Relaxed point defects in ScInS3 (Fddd)

Each is one defect in a periodic cell, named by the atoms that it adds and removes. Nearby atoms may have rearranged, and its site needn't be the most stable one. Unless it was free, the lattice is the bulk crystal's, which may come from another functional.

S in place of one Sc atom (In12S37Sc11, charge -3), loosely relaxed in r2SCAN:
60
Lattice="10.7857 0 0 5.3928 0 -11.1093 5.3928 11.2287 0" pbc="T T T"
S 5.597 0.538 -10.637
S 9.454 1.017 -10.158
S 14.942 8.411 -10.193
Sc 17.549 8.483 -10.157
S 9.569 4.685 -10.148
Sc 12.17 4.681 -10.147
S 14.768 4.788 -10.128
S 9.352 8.51 -10.098
S 14.523 1.031 -9.944
In 14.401 10.362 -8.514
In 9.337 2.79 -8.381
In 9.476 6.587 -8.352
S 17.53 6.657 -8.368
S 12.171 2.904 -8.325
S 12.157 6.455 -8.317
In 14.842 6.614 -8.323
S 17.52 10.217 -8.338
In 15.006 2.907 -8.239
In 9.366 10.342 -8.208
S 6.757 2.797 -8.125
S 11.964 10.117 -7.924
S 9.305 0.858 -6.575
S 14.891 8.535 -6.604
Sc 17.476 8.477 -6.562
Sc 6.722 0.927 -6.504
Sc 12.162 4.621 -6.515
S 9.577 4.727 -6.533
S 14.755 4.713 -6.46
S 9.29 8.351 -6.48
S 4.143 1.044 -6.388
S 17.426 10.307 -4.769
S 12.31 2.823 -4.646
Sc 9.485 6.525 -4.625
S 12.086 6.463 -4.59
S 6.869 6.561 -4.642
Sc 14.857 10.319 -4.629
S 6.705 2.732 -4.503
Sc 4.111 2.84 -4.55
S 12.265 10.39 -4.501
In 6.787 8.413 -2.975
S 9.529 0.85 -2.799
In 6.768 4.665 -2.757
In 12.205 4.655 -2.793
S 9.45 4.761 -2.796
S 9.549 8.308 -2.844
In 12.241 8.417 -2.791
S 14.885 8.499 -2.845
In 6.781 0.936 -2.667
In 12.18 0.937 -2.697
S 4.088 1.043 -2.744
S 4.137 4.622 -2.743
S 6.896 10.091 -1.236
S 12.251 2.917 -1.051
S 6.9 6.487 -0.962
Sc 9.474 6.56 -0.99
S 12.382 10.239 -0.956
Sc 3.995 2.775 -0.888
S 6.645 2.862 -0.909
S 12.065 6.635 -0.947
Sc 15.066 10.295 -0.926

S in place of one Sc atom (In12S37Sc11, charge -2, atomic moments summing to 0.7 μB), loosely relaxed in r2SCAN:
60
Lattice="10.7857 0 0 5.3928 0 -11.1093 5.3928 11.2287 0" pbc="T T T"
S 5.7 0.529 -10.434
S 9.431 1.005 -10.157
S 9.572 4.679 -10.152
Sc 12.168 4.681 -10.16
S 14.939 8.412 -10.183
Sc 17.535 8.469 -10.188
S 14.765 4.777 -10.136
S 9.34 8.547 -10.07
S 14.58 1.026 -9.957
In 14.564 10.361 -8.461
In 9.385 2.779 -8.388
In 9.45 6.567 -8.356
S 17.517 6.667 -8.377
S 12.17 2.902 -8.335
S 12.138 6.462 -8.319
In 14.82 6.601 -8.334
S 17.472 10.217 -8.343
In 15.019 2.942 -8.242
S 11.948 10.364 -8.245
S 6.774 2.918 -8.089
In 9.255 10.313 -8.121
S 14.86 8.529 -6.598
S 9.319 0.873 -6.543
Sc 6.757 1.035 -6.526
Sc 12.159 4.623 -6.518
S 9.579 4.717 -6.541
S 9.291 8.341 -6.477
Sc 17.458 8.444 -6.548
S 4.166 1.045 -6.429
S 14.749 4.716 -6.448
S 17.425 10.294 -4.778
S 12.3 2.808 -4.639
S 12.077 6.439 -4.583
Sc 9.483 6.486 -4.616
S 6.86 6.551 -4.639
Sc 14.857 10.332 -4.59
S 12.272 10.363 -4.578
S 6.693 2.73 -4.503
Sc 4.086 2.842 -4.544
In 6.8 8.401 -2.976
S 9.545 8.29 -2.852
S 4.092 1.025 -2.759
In 12.175 4.632 -2.77
S 9.431 4.747 -2.783
In 12.238 8.408 -2.817
S 14.882 8.514 -2.809
In 6.785 0.915 -2.702
S 9.524 0.851 -2.743
In 12.21 0.907 -2.735
S 4.108 4.602 -2.734
In 6.746 4.661 -2.733
S 6.88 10.078 -1.237
S 12.249 2.855 -1.049
S 6.897 6.489 -0.956
Sc 9.469 6.556 -0.986
S 12.064 6.631 -0.953
S 12.393 10.239 -0.981
Sc 4.008 2.752 -0.885
S 6.646 2.845 -0.909
Sc 15.086 10.288 -0.896

S in place of one In atom (In11S37Sc12, charge +1), loosely relaxed in r2SCAN:
60
Lattice="10.7857 0 0 5.3928 0 -11.1093 5.3928 11.2287 0" pbc="T T T"
Sc 6.764 0.912 -10.212
S 14.955 0.891 -10.165
S 9.532 4.628 -10.151
S 9.352 8.459 -10.153
S 9.363 0.975 -10.148
Sc 12.137 4.708 -10.132
S 14.73 4.734 -10.121
S 14.948 8.382 -10.144
Sc 17.547 8.42 -10.136
S 6.752 2.741 -8.397
In 14.798 2.799 -8.383
S 12.149 10.341 -8.385
In 14.892 10.295 -8.365
In 9.456 2.81 -8.317
S 12.135 2.915 -8.298
S 12.136 6.506 -8.281
In 9.419 6.563 -8.336
In 14.821 6.58 -8.327
S 17.512 6.614 -8.276
S 17.549 10.196 -8.297
In 9.447 10.272 -8.341
Sc 6.742 0.929 -6.686
S 9.323 0.878 -6.529
S 4.15 0.986 -6.548
S 14.75 4.625 -6.514
S 9.537 4.732 -6.505
Sc 12.131 4.726 -6.511
S 9.326 8.373 -6.492
Sc 17.513 8.396 -6.494
S 14.894 8.492 -6.506
Sc 4.012 2.85 -4.695
S 12.266 2.859 -4.593
Sc 9.455 6.549 -4.571
Sc 14.84 10.301 -4.601
S 17.422 10.257 -4.579
S 12.057 10.519 -4.563
S 6.67 2.556 -4.55
S 12.062 6.532 -4.536
S 6.853 6.569 -4.526
S 6.405 0.909 -3.22
S 4.358 0.942 -2.861
In 11.749 0.974 -2.874
S 9.304 0.86 -2.839
S 4.135 4.54 -2.806
S 9.449 4.756 -2.756
S 9.473 8.33 -2.75
S 14.778 8.516 -2.808
In 12.194 4.684 -2.736
In 6.759 8.434 -2.734
In 6.786 4.746 -2.614
In 12.151 8.33 -2.598
S 12.416 2.657 -1.096
Sc 14.726 10.325 -0.986
S 6.59 10.384 -1.037
Sc 4.232 2.813 -0.906
S 6.718 2.924 -0.889
Sc 9.46 6.541 -0.93
S 12.054 6.471 -0.856
S 6.864 6.604 -0.87
S 12.193 10.172 -0.906

Sc in place of one S atom (In12S35Sc13, charge +1), relaxed in r2SCAN:
60
Lattice="10.7857 0 0 5.3928 0 -11.1093 5.3928 11.2287 0" pbc="T T T"
S 9.67 4.979 -10.293
S 15.025 8.325 -10.323
S 14.898 0.928 -10.188
Sc 12.192 4.781 -10.112
S 14.788 4.861 -10.051
Sc 17.603 8.371 -10.102
S 9.377 8.492 -10.148
Sc 6.616 1.001 -9.991
In 9.34 2.721 -8.592
In 14.833 10.708 -8.574
S 12.182 2.927 -8.367
S 12.179 6.524 -8.265
In 9.481 6.59 -8.282
S 17.515 6.652 -8.297
S 17.614 10.231 -8.343
In 9.41 10.363 -8.286
S 6.518 2.764 -8.238
In 14.746 2.813 -8.212
S 11.986 10.409 -8.242
In 14.828 6.571 -8.125
S 14.953 8.651 -6.675
S 9.522 4.694 -6.556
Sc 12.095 4.661 -6.519
S 9.328 8.389 -6.459
Sc 17.516 8.493 -6.514
Sc 6.68 0.934 -6.445
S 9.213 0.947 -6.362
S 14.685 4.656 -6.358
S 4.041 0.97 -6.323
Sc 9.41 6.47 -4.721
Sc 4.043 2.798 -4.588
S 11.987 6.498 -4.611
S 6.825 6.577 -4.625
Sc 14.815 10.354 -4.65
S 6.618 2.804 -4.535
S 12.238 2.847 -4.515
S 17.43 10.255 -4.49
S 12.22 10.372 -4.463
In 12.188 8.364 -2.857
S 4.041 4.663 -2.806
In 6.749 4.702 -2.771
S 9.442 4.747 -2.813
In 6.608 8.338 -2.814
S 9.471 0.837 -2.674
In 6.863 1.047 -2.725
In 12.118 0.994 -2.739
In 12.121 4.683 -2.748
S 9.425 8.411 -2.745
S 14.802 8.554 -2.732
S 4.108 1.018 -2.438
S 6.906 6.557 -0.997
S 12.083 6.598 -1.014
S 12.316 2.75 -0.852
S 6.633 2.896 -0.886
Sc 4.072 3.154 -0.869
Sc 9.487 6.447 -0.931
Sc 9.475 10.114 -0.903
S 12.129 10.264 -0.892
Sc 14.845 10.282 -0.858
S 6.808 10.372 -0.872

Sc in place of one S atom (In12S35Sc13, charge +3), loosely relaxed in r2SCAN:
60
Lattice="10.7857 0 0 5.3928 0 -11.1093 5.3928 11.2287 0" pbc="T T T"
Sc 6.623 0.803 -10.257
S 14.893 0.89 -10.182
S 14.832 4.792 -10.176
Sc 17.478 4.755 -10.21
S 9.35 4.588 -10.054
Sc 12.211 4.597 -10.149
S 14.899 8.377 -10.095
S 9.29 8.48 -10.092
Sc 17.488 8.519 -10.135
S 9.184 1.069 -10.03
S 12.201 2.861 -8.358
S 12.136 6.415 -8.382
S 17.517 6.526 -8.366
In 9.538 6.633 -8.283
S 17.46 10.189 -8.271
In 14.723 10.298 -8.321
In 9.315 10.394 -8.306
S 12.064 10.467 -8.298
In 9.758 2.734 -8.191
In 15.862 2.893 -8.226
In 14.74 6.606 -8.233
Sc 12.185 4.618 -6.562
S 9.247 0.897 -6.473
S 4.205 1.064 -6.53
S 14.773 4.625 -6.543
S 9.555 4.735 -6.526
S 9.295 8.408 -6.487
Sc 17.498 8.399 -6.46
S 14.902 8.478 -6.48
Sc 6.698 0.753 -6.281
S 6.614 2.742 -4.586
Sc 4.009 2.825 -4.604
S 12.181 2.771 -4.627
S 6.842 6.55 -4.595
S 12.058 6.509 -4.602
Sc 9.445 6.551 -4.593
S 17.432 10.17 -4.602
S 12.235 10.292 -4.536
Sc 14.857 10.259 -4.545
In 12.141 0.857 -2.888
In 12.057 4.619 -2.902
S 9.457 0.845 -2.756
S 3.973 1.022 -2.759
In 6.688 4.666 -2.795
In 6.714 8.347 -2.766
S 9.472 8.352 -2.779
In 12.168 8.375 -2.82
In 6.772 0.939 -2.726
S 3.956 4.586 -2.738
S 9.445 4.778 -2.748
S 14.826 8.471 -2.737
Sc 4.022 2.773 -0.962
S 6.599 2.844 -0.954
Sc 9.356 6.613 -0.972
S 12.205 10.19 -0.987
S 6.661 10.343 -0.996
S 6.792 6.459 -0.944
S 12.019 6.531 -0.857
Sc 14.813 10.291 -0.906
S 12.177 2.852 -0.828

Sc in place of one S atom (In12S35Sc13, charge +5), relaxed in r2SCAN:
60
Lattice="10.7857 0 0 5.3928 0 -11.1093 5.3928 11.2287 0" pbc="T T T"
Sc 6.768 0.659 -10.358
Sc 17.552 4.886 -10.316
Sc 12.102 4.737 -10.211
S 15.023 0.911 -10.118
S 14.904 4.712 -10.103
S 14.926 8.375 -10.094
S 9.328 8.476 -10.111
Sc 17.508 8.57 -10.12
S 9.252 1.071 -9.996
S 9.373 4.589 -10.043
S 12.12 2.951 -8.395
S 12.158 6.475 -8.38
S 17.564 6.534 -8.382
In 14.585 2.695 -8.337
In 9.546 6.64 -8.262
S 17.518 10.216 -8.26
In 9.452 10.286 -8.279
In 14.806 10.282 -8.277
S 12.134 10.512 -8.278
In 14.784 6.598 -8.239
In 9.656 2.727 -8.126
S 14.771 4.568 -6.586
S 4.199 1.013 -6.522
S 9.554 4.72 -6.524
Sc 12.168 4.744 -6.506
S 9.337 8.394 -6.457
S 14.937 8.445 -6.472
Sc 17.533 8.406 -6.465
S 9.262 0.9 -6.432
Sc 6.715 0.77 -6.238
S 6.634 2.75 -4.577
Sc 4.028 2.832 -4.551
S 12.202 2.778 -4.641
S 6.856 6.513 -4.619
Sc 9.451 6.538 -4.56
S 12.068 6.522 -4.602
S 17.439 10.179 -4.634
Sc 14.866 10.237 -4.548
S 12.234 10.304 -4.542
In 12.137 0.86 -2.924
In 12.091 4.61 -2.91
In 6.698 8.333 -2.851
In 6.755 4.649 -2.787
S 9.472 8.357 -2.774
In 12.141 8.422 -2.842
S 9.48 0.824 -2.741
S 3.978 1.016 -2.749
In 6.798 0.963 -2.714
S 3.969 4.587 -2.72
S 9.482 4.779 -2.709
S 14.806 8.443 -2.748
S 6.66 10.279 -1.054
Sc 4.06 2.76 -0.959
S 6.804 6.493 -0.963
Sc 9.363 6.648 -0.969
S 12.213 10.22 -0.984
S 6.637 2.868 -0.92
S 12.032 6.588 -0.9
Sc 14.8 10.231 -0.95
S 12.214 2.843 -0.741

Sc in place of one S atom (In12S35Sc13, charge +2, atomic moments summing to 0.7 μB), loosely relaxed in r2SCAN:
60
Lattice="10.7857 0 0 5.3928 0 -11.1093 5.3928 11.2287 0" pbc="T T T"
S 14.99 8.406 -10.319
S 14.886 0.909 -10.171
S 9.586 4.743 -10.162
Sc 12.166 4.733 -10.102
Sc 17.581 8.368 -10.085
S 9.369 8.47 -10.149
Sc 6.583 0.962 -10.023
S 14.765 4.866 -10.034
In 14.876 10.779 -8.529
In 9.426 2.754 -8.365
S 6.677 2.736 -8.291
In 14.81 2.844 -8.257
S 12.169 2.895 -8.339
S 12.144 6.509 -8.279
In 9.458 6.602 -8.29
S 17.496 6.648 -8.281
S 17.602 10.238 -8.349
In 9.417 10.332 -8.274
S 12.019 10.398 -8.27
In 14.798 6.622 -8.142
S 14.937 8.708 -6.697
Sc 6.707 0.921 -6.459
S 9.522 4.736 -6.523
Sc 12.11 4.67 -6.511
S 9.321 8.393 -6.459
Sc 17.51 8.497 -6.514
S 4.085 1.005 -6.397
S 14.705 4.67 -6.408
S 9.238 0.998 -6.285
Sc 9.406 6.499 -4.688
Sc 4.045 2.824 -4.633
S 6.615 2.802 -4.558
S 11.987 6.5 -4.613
S 6.818 6.59 -4.624
Sc 14.816 10.354 -4.622
S 12.242 2.856 -4.516
S 17.42 10.249 -4.492
S 12.22 10.368 -4.477
In 12.2 8.358 -2.857
In 12.113 0.983 -2.757
S 4.038 4.678 -2.825
In 6.761 4.693 -2.787
S 9.433 4.765 -2.793
In 6.604 8.331 -2.798
S 9.472 0.836 -2.653
In 6.862 1.043 -2.747
In 12.107 4.688 -2.74
S 9.414 8.413 -2.732
S 14.806 8.545 -2.733
S 4.11 1.029 -2.521
Sc 4.08 3.126 -0.961
S 6.864 6.523 -0.974
S 12.058 6.604 -0.996
Sc 9.478 10.153 -0.967
S 12.335 2.727 -0.868
S 6.633 2.888 -0.901
Sc 9.463 6.459 -0.918
S 12.117 10.25 -0.905
Sc 14.835 10.265 -0.877
S 6.806 10.364 -0.877

Sc in place of one S atom (In12S35Sc13, charge +4, atomic moments summing to 0.5 μB), loosely relaxed in r2SCAN:
60
Lattice="10.7857 0 0 5.3928 0 -11.1093 5.3928 11.2287 0" pbc="T T T"
Sc 6.659 0.762 -10.295
S 14.9 0.85 -10.17
Sc 12.163 4.69 -10.189
S 14.837 4.793 -10.164
Sc 17.483 4.783 -10.227
S 14.912 8.381 -10.102
S 9.308 8.454 -10.103
Sc 17.498 8.54 -10.129
S 9.212 1.065 -10.011
S 9.378 4.574 -10.038
S 12.289 2.916 -8.38
S 12.157 6.454 -8.377
S 17.537 6.522 -8.371
In 15.044 2.763 -8.327
In 9.551 6.618 -8.277
S 17.489 10.196 -8.267
In 9.371 10.31 -8.287
In 14.745 10.286 -8.306
S 12.075 10.508 -8.284
In 9.789 2.713 -8.173
In 14.766 6.619 -8.234
S 9.255 0.904 -6.467
S 4.167 0.996 -6.479
S 14.783 4.633 -6.529
S 9.585 4.708 -6.531
Sc 12.201 4.697 -6.522
S 9.312 8.379 -6.476
Sc 17.511 8.4 -6.464
S 14.915 8.471 -6.477
Sc 6.692 0.804 -6.272
Sc 4.018 2.832 -4.564
S 6.624 2.757 -4.573
S 12.194 2.78 -4.628
S 6.85 6.535 -4.61
Sc 9.447 6.532 -4.584
S 12.062 6.518 -4.595
S 17.445 10.18 -4.624
S 12.248 10.321 -4.552
Sc 14.87 10.266 -4.557
In 12.154 0.855 -2.904
In 12.067 4.615 -2.896
In 6.703 4.672 -2.787
In 6.725 8.354 -2.812
S 9.482 8.36 -2.795
In 12.165 8.402 -2.835
S 14.83 8.454 -2.766
S 9.479 0.826 -2.741
S 3.98 1.021 -2.743
In 6.801 0.958 -2.719
S 3.962 4.587 -2.712
S 9.462 4.777 -2.733
S 6.801 6.493 -0.954
Sc 9.367 6.642 -0.99
S 12.219 10.198 -0.993
S 6.671 10.324 -1.009
Sc 4.039 2.763 -0.949
S 6.615 2.863 -0.934
S 12.031 6.537 -0.855
Sc 14.819 10.225 -0.939
S 12.187 2.847 -0.788

In in place of one S atom (In13S35Sc12, charge +1), relaxed in r2SCAN:
60
Lattice="10.7857 0 0 5.3928 0 -11.1093 5.3928 11.2287 0" pbc="T T T"
Sc 6.726 0.768 -10.393
S 14.955 0.839 -10.214
S 9.276 1.007 -10.151
S 9.561 4.718 -10.217
Sc 12.102 4.737 -10.162
S 14.647 4.832 -10.221
Sc 17.529 8.377 -10.185
S 14.951 8.408 -10.137
S 9.331 8.467 -10.125
In 14.803 2.816 -8.403
In 9.446 2.821 -8.265
S 12.129 2.935 -8.332
In 6.728 3.775 -8.341
S 17.528 6.426 -8.333
S 12.133 6.532 -8.331
In 9.521 6.589 -8.333
In 14.738 6.59 -8.333
S 17.524 10.118 -8.33
In 9.424 10.327 -8.313
In 14.843 10.331 -8.346
S 12.134 10.548 -8.33
S 4.21 1.007 -6.514
Sc 12.165 4.738 -6.5
S 14.708 4.715 -6.452
S 9.317 8.408 -6.526
Sc 17.522 8.376 -6.476
S 14.934 8.464 -6.537
S 9.315 0.842 -6.446
S 9.621 4.831 -6.445
Sc 6.761 0.768 -6.263
Sc 4.033 2.842 -4.618
S 6.654 2.762 -4.645
S 12.221 2.854 -4.586
S 6.863 6.549 -4.638
Sc 9.487 6.59 -4.582
Sc 14.85 10.231 -4.586
S 17.429 10.212 -4.626
S 12.067 6.539 -4.549
S 12.224 10.286 -4.529
S 9.438 0.809 -2.776
In 12.138 0.943 -2.831
S 4.044 1.05 -2.779
S 4.046 4.609 -2.777
In 6.751 4.67 -2.782
In 12.13 4.674 -2.769
S 9.438 4.783 -2.777
In 6.735 8.361 -2.837
S 9.436 8.392 -2.778
S 14.831 8.444 -2.778
In 6.741 0.944 -2.723
In 12.135 8.362 -2.718
S 6.654 2.852 -0.964
S 6.812 6.538 -1.005
Sc 9.389 6.592 -0.975
Sc 14.811 10.228 -0.972
S 6.652 10.288 -1.023
Sc 4.057 2.84 -0.938
S 12.223 2.762 -0.908
S 12.013 6.552 -0.914
S 12.232 10.212 -0.931

In in place of one S atom (In13S35Sc12, charge +3), loosely relaxed in r2SCAN:
60
Lattice="10.7857 0 0 5.3928 0 -11.1093 5.3928 11.2287 0" pbc="T T T"
Sc 6.753 0.775 -10.391
S 14.988 0.901 -10.172
Sc 12.115 4.726 -10.182
S 14.92 8.391 -10.153
S 9.331 8.475 -10.152
Sc 17.51 8.46 -10.21
S 9.282 1.027 -10.105
S 9.479 4.589 -10.07
S 14.753 4.726 -10.108
In 14.596 2.704 -8.416
In 9.658 2.71 -8.253
S 12.13 2.923 -8.331
In 6.728 4.078 -8.293
S 12.135 6.49 -8.332
In 9.531 6.619 -8.35
In 14.732 6.624 -8.318
S 17.529 6.617 -8.332
S 17.527 10.177 -8.332
In 9.448 10.288 -8.321
In 14.813 10.289 -8.342
S 12.131 10.542 -8.334
S 4.192 1.028 -6.558
S 14.8 4.586 -6.599
S 9.518 4.727 -6.554
S 9.275 0.903 -6.495
Sc 12.156 4.729 -6.48
S 9.352 8.388 -6.513
S 14.937 8.474 -6.513
Sc 17.547 8.46 -6.457
Sc 6.722 0.773 -6.274
Sc 4.042 2.828 -4.566
S 6.65 2.761 -4.643
S 12.233 2.86 -4.612
S 12.042 6.499 -4.596
S 6.84 6.561 -4.623
Sc 9.437 6.551 -4.583
S 17.433 10.24 -4.6
Sc 14.851 10.25 -4.573
S 12.222 10.29 -4.545
S 9.439 0.829 -2.779
S 4.047 1.024 -2.776
In 12.128 0.954 -2.82
S 4.044 4.623 -2.776
In 6.75 4.669 -2.782
In 12.125 4.668 -2.773
S 9.437 4.757 -2.777
S 9.437 8.333 -2.777
In 6.739 8.365 -2.811
S 14.831 8.463 -2.78
In 6.76 0.957 -2.737
In 12.134 8.368 -2.742
Sc 4.048 2.827 -0.985
S 6.831 6.498 -0.958
Sc 9.436 6.55 -0.973
S 12.229 10.242 -0.955
Sc 14.807 10.247 -0.988
S 6.652 10.289 -1.008
S 12.227 2.761 -0.917
S 6.644 2.859 -0.946
S 12.033 6.562 -0.931

In in place of one S atom (In13S35Sc12, charge +5), loosely relaxed in r2SCAN:
60
Lattice="10.7857 0 0 5.3928 0 -11.1093 5.3928 11.2287 0" pbc="T T T"
S 14.936 8.631 -10.253
S 14.78 0.91 -10.133
Sc 6.447 1.043 -10.138
Sc 12.171 4.709 -10.135
S 14.779 4.762 -10.088
Sc 17.577 8.372 -10.106
S 9.361 8.531 -10.105
S 9.545 4.611 -10.042
S 6.835 2.72 -8.356
S 12.196 10.438 -8.45
In 14.682 2.781 -8.305
S 12.063 2.891 -8.328
S 12.252 6.495 -8.309
S 17.505 6.64 -8.319
In 9.639 6.661 -8.315
S 17.42 10.209 -8.334
In 9.262 10.327 -8.25
In 14.952 6.437 -8.162
In 9.385 2.97 -8.072
In 14.706 10.082 -8.089
S 9.393 0.887 -6.586
Sc 6.765 0.915 -6.531
S 4.172 0.966 -6.499
S 14.754 4.546 -6.466
Sc 12.157 4.692 -6.491
S 9.564 4.831 -6.462
S 9.361 8.419 -6.489
Sc 17.549 8.432 -6.491
S 14.92 8.323 -6.368
Sc 4.08 2.81 -4.647
S 6.661 2.774 -4.626
S 12.283 2.845 -4.566
Sc 9.449 6.546 -4.62
S 12.037 6.503 -4.599
S 6.864 6.55 -4.641
Sc 14.873 10.317 -4.556
S 12.285 10.367 -4.565
S 17.463 10.237 -4.527
S 4.071 4.706 -2.91
In 12.235 8.368 -2.878
In 6.881 1.034 -2.803
In 12.115 0.999 -2.823
In 6.797 4.683 -2.807
In 12.112 4.687 -2.757
S 9.461 4.758 -2.778
In 6.647 8.307 -2.831
S 9.492 0.855 -2.707
S 9.413 8.366 -2.749
S 14.852 8.534 -2.706
S 4.153 1.025 -2.503
In 9.445 10.19 -1.116
Sc 4.097 3.199 -1.035
S 6.859 6.521 -0.957
S 12.031 6.636 -0.979
S 12.164 10.248 -0.987
S 12.361 2.753 -0.924
S 6.637 2.889 -0.937
Sc 9.451 6.435 -0.934
Sc 14.811 10.281 -0.922
S 6.79 10.43 -0.923

In in place of one S atom (In13S35Sc12, charge -1), relaxed in r2SCAN:
60
Lattice="10.7857 0 0 5.3928 0 -11.1093 5.3928 11.2287 0" pbc="T T T"
In 15.033 11.037 -11.068
S 9.673 4.846 -10.331
S 15.041 8.323 -10.333
S 14.898 0.892 -10.189
Sc 12.197 4.724 -10.169
S 14.787 4.773 -10.163
S 9.385 8.443 -10.153
Sc 6.594 0.945 -10.081
Sc 17.596 8.332 -10.128
In 9.439 2.582 -8.599
S 12.23 2.914 -8.382
S 6.578 2.716 -8.319
In 14.807 2.819 -8.273
In 9.47 6.524 -8.349
S 12.181 6.495 -8.332
In 14.83 6.613 -8.332
S 17.526 6.598 -8.316
S 17.645 10.182 -8.328
In 9.43 10.308 -8.276
S 12.01 10.386 -8.269
In 14.84 10.528 -8.142
S 9.566 4.671 -6.604
Sc 6.669 0.934 -6.468
Sc 12.124 4.675 -6.542
S 14.727 4.703 -6.481
S 9.362 8.313 -6.487
Sc 17.565 8.417 -6.513
S 14.987 8.474 -6.501
S 4.055 0.994 -6.388
S 9.181 0.977 -6.169
Sc 4.058 2.872 -4.655
Sc 9.438 6.457 -4.671
S 6.646 2.814 -4.579
S 12.24 2.85 -4.568
S 12.025 6.479 -4.611
S 6.845 6.568 -4.606
S 17.433 10.234 -4.563
Sc 14.809 10.295 -4.579
S 12.207 10.316 -4.535
In 12.245 0.916 -2.798
In 6.865 0.983 -2.799
S 4.103 1.114 -2.799
S 4.048 4.701 -2.842
In 6.742 4.677 -2.783
S 9.444 4.686 -2.813
In 12.1 4.655 -2.774
S 9.432 8.287 -2.821
In 6.695 8.385 -2.788
In 12.069 8.394 -2.821
S 9.477 0.821 -2.679
S 14.811 8.491 -2.727
Sc 4.068 3.049 -0.998
S 6.895 6.519 -1.007
Sc 9.484 6.485 -0.982
S 12.087 6.562 -1.016
S 12.313 2.714 -0.914
S 6.616 2.819 -0.925
S 12.214 10.237 -0.92
Sc 14.862 10.238 -0.906
S 6.688 10.333 -0.927

In in place of one S atom (In13S35Sc12, charge +2, atomic moments summing to 0.6 μB), relaxed in r2SCAN:
60
Lattice="10.7857 0 0 5.3928 0 -11.1093 5.3928 11.2287 0" pbc="T T T"
Sc 6.741 0.777 -10.387
S 14.973 0.871 -10.191
Sc 12.103 4.736 -10.175
S 14.691 4.786 -10.166
Sc 17.521 8.409 -10.197
S 9.277 1.026 -10.117
S 9.521 4.657 -10.143
S 14.939 8.399 -10.148
S 9.333 8.471 -10.136
In 14.696 2.768 -8.416
In 9.554 2.775 -8.251
S 12.128 2.928 -8.332
In 6.731 3.902 -8.34
S 12.135 6.509 -8.33
S 17.531 6.506 -8.334
In 9.528 6.608 -8.34
In 14.733 6.612 -8.325
S 17.526 10.135 -8.331
In 9.435 10.308 -8.315
In 14.836 10.311 -8.346
S 12.134 10.546 -8.331
S 9.294 0.872 -6.472
S 4.204 1.027 -6.547
Sc 12.163 4.736 -6.486
S 14.75 4.654 -6.529
S 9.577 4.786 -6.495
S 9.33 8.396 -6.516
Sc 17.53 8.408 -6.468
S 14.933 8.469 -6.527
Sc 6.74 0.774 -6.272
Sc 4.039 2.839 -4.597
S 6.651 2.76 -4.638
S 12.23 2.861 -4.595
S 12.06 6.518 -4.573
S 6.858 6.555 -4.633
Sc 9.47 6.565 -4.578
Sc 14.853 10.242 -4.581
S 17.433 10.219 -4.613
S 12.224 10.289 -4.539
S 9.44 0.817 -2.778
In 12.136 0.947 -2.829
S 4.047 1.046 -2.777
S 4.046 4.612 -2.776
In 6.756 4.671 -2.782
In 12.123 4.674 -2.769
S 9.438 4.764 -2.775
In 6.736 8.36 -2.819
S 9.436 8.361 -2.777
S 14.831 8.457 -2.78
In 6.75 0.947 -2.726
In 12.133 8.36 -2.732
Sc 4.049 2.837 -0.956
S 6.643 2.858 -0.956
S 6.818 6.518 -0.98
Sc 9.406 6.568 -0.976
Sc 14.805 10.239 -0.978
S 6.649 10.293 -1.014
S 12.224 2.763 -0.915
S 12.017 6.557 -0.918
S 12.227 10.22 -0.943

In in place of one S atom (In13S35Sc12, charge +4, atomic moments summing to 0.6 μB), loosely relaxed in r2SCAN:
60
Lattice="10.7857 0 0 5.3928 0 -11.1093 5.3928 11.2287 0" pbc="T T T"
Sc 6.498 0.995 -10.165
S 14.817 0.904 -10.134
S 9.541 4.562 -10.061
Sc 12.159 4.693 -10.133
S 14.766 4.714 -10.11
Sc 17.589 8.344 -10.098
S 14.954 8.432 -10.127
S 9.368 8.518 -10.103
S 6.846 2.695 -8.381
S 12.207 10.412 -8.442
In 14.691 2.785 -8.315
S 12.062 2.886 -8.316
S 12.212 6.492 -8.328
In 9.589 6.632 -8.314
S 17.565 6.611 -8.291
S 17.429 10.194 -8.342
In 9.287 10.321 -8.261
In 14.959 6.459 -8.239
In 9.388 2.969 -8.061
In 14.721 10.064 -8.104
S 9.389 0.865 -6.592
Sc 6.764 0.919 -6.536
S 4.174 0.979 -6.517
S 14.756 4.583 -6.503
Sc 12.159 4.716 -6.504
S 9.37 8.43 -6.479
Sc 17.556 8.429 -6.489
S 9.567 4.842 -6.432
S 14.939 8.319 -6.361
Sc 4.084 2.844 -4.652
S 6.679 2.795 -4.657
S 12.272 2.879 -4.586
S 12.036 6.53 -4.586
S 6.89 6.588 -4.602
Sc 9.461 6.627 -4.575
Sc 14.863 10.295 -4.554
S 12.273 10.353 -4.585
S 17.454 10.236 -4.545
In 12.112 0.988 -2.858
S 4.074 4.738 -2.906
In 6.849 1.021 -2.836
In 6.808 4.675 -2.813
In 12.111 4.692 -2.759
S 9.465 4.795 -2.776
In 6.659 8.343 -2.787
In 12.213 8.381 -2.834
S 9.468 0.862 -2.735
S 4.127 1.084 -2.694
S 14.839 8.517 -2.716
S 9.407 8.463 -2.634
Sc 4.095 3.152 -1.087
S 12.355 2.722 -0.952
S 6.628 2.864 -0.961
S 12.03 6.61 -0.956
S 12.192 10.237 -0.976
S 6.674 10.394 -0.957
S 6.848 6.495 -0.948
Sc 9.442 6.466 -0.912
Sc 14.816 10.287 -0.941
In 9.447 10.389 -0.871
